Relaxed surfaces of NpTe2 (Immm)

Miller indices refer to the conventional cell with roughly a = 4.3 Å, b = 6.2 Å, c = 14.2 Å. A slab's termination, or an adsorbate's site, needn't be the most stable one. Unless it was free, the lattice is the bulk crystal's, which may come from another functional.

A (011) slab (4 Np and 8 Te atoms, net moment 14 μB), relaxed in RPBE:
12
Lattice="4.3445 0 0 -2.1723 7.8069 0 0 0 24.3333" pbc="T T F"
Te 2.172 6.175 7.612
Te 2.173 1.91 7.85
Np 0 4.313 8.764
Np 0 0.576 9.931
Te 2.172 3.046 10.802
Te 0 6.417 11.083
Te 0 0.868 13.25
Te 2.172 4.239 13.532
Np 0 6.709 14.402
Np 0 2.972 15.57
Te 2.171 5.375 16.483
Te 2.172 1.11 16.722

A (011) slab with H added as an adsorbate (1 H, 8 Np and 16 Te atoms, net moment 27 μB), relaxed in RPBE with the first 12 atoms held:
25
Lattice="2.1723 7.8069 0 -8.6891 0 0 0 0 24.3333" pbc="T T F"
Te -6.517 6.175 6.362
Te -2.172 6.175 6.362
Te -6.516 1.91 6.6
Te -2.171 1.91 6.6
Np -4.344 4.313 7.514
Np 0 4.313 7.514
Np -4.344 0.576 8.681
Np 0 0.576 8.681
Te -6.517 3.046 9.552
Te -2.172 3.046 9.552
Te -4.344 6.417 9.833
Te 0 6.417 9.833
Te -4.355 0.85 12
Te 0.012 0.845 12.009
Te -6.47 4.225 12.288
Te -2.22 4.227 12.288
Np -4.345 6.67 13.146
Np -0.001 6.697 13.157
H 0.007 4.824 13.776
Np -4.343 2.937 14.329
Np 0.003 2.93 14.321
Te -6.418 5.302 15.256
Te -2.25 5.3 15.256
Te -6.509 1.071 15.475
Te -2.18 1.053 15.468

A (011) slab with CO added as an adsorbate (1 C, 8 Np, 1 O and 16 Te atoms, net moment 0.1 μB), relaxed in RPBE with the first 12 atoms held:
26
Lattice="2.1723 7.8069 0 -8.6891 0 0 0 0 24.3333" pbc="T T F"
Te -6.517 6.175 6.362
Te -2.172 6.175 6.362
Te -6.516 1.91 6.6
Te -2.171 1.91 6.6
Np -4.344 4.313 7.514
Np 0 4.313 7.514
Np -4.344 0.576 8.681
Np 0 0.576 8.681
Te -6.517 3.046 9.552
Te -2.172 3.046 9.552
Te -4.344 6.417 9.833
Te 0 6.417 9.833
Te -0.006 0.816 11.993
Te -4.337 0.857 12.017
Te -6.527 4.228 12.305
Te -2.168 4.233 12.306
Np -4.342 6.704 13.16
Np -0.002 6.703 13.18
Np -4.347 2.968 14.343
Np 0.001 2.911 14.381
Te -6.494 5.372 15.251
Te -2.189 5.374 15.252
Te -6.469 1.061 15.516
Te -2.222 1.066 15.525
C 0.007 3.219 16.885
O 0.01 3.333 18.027
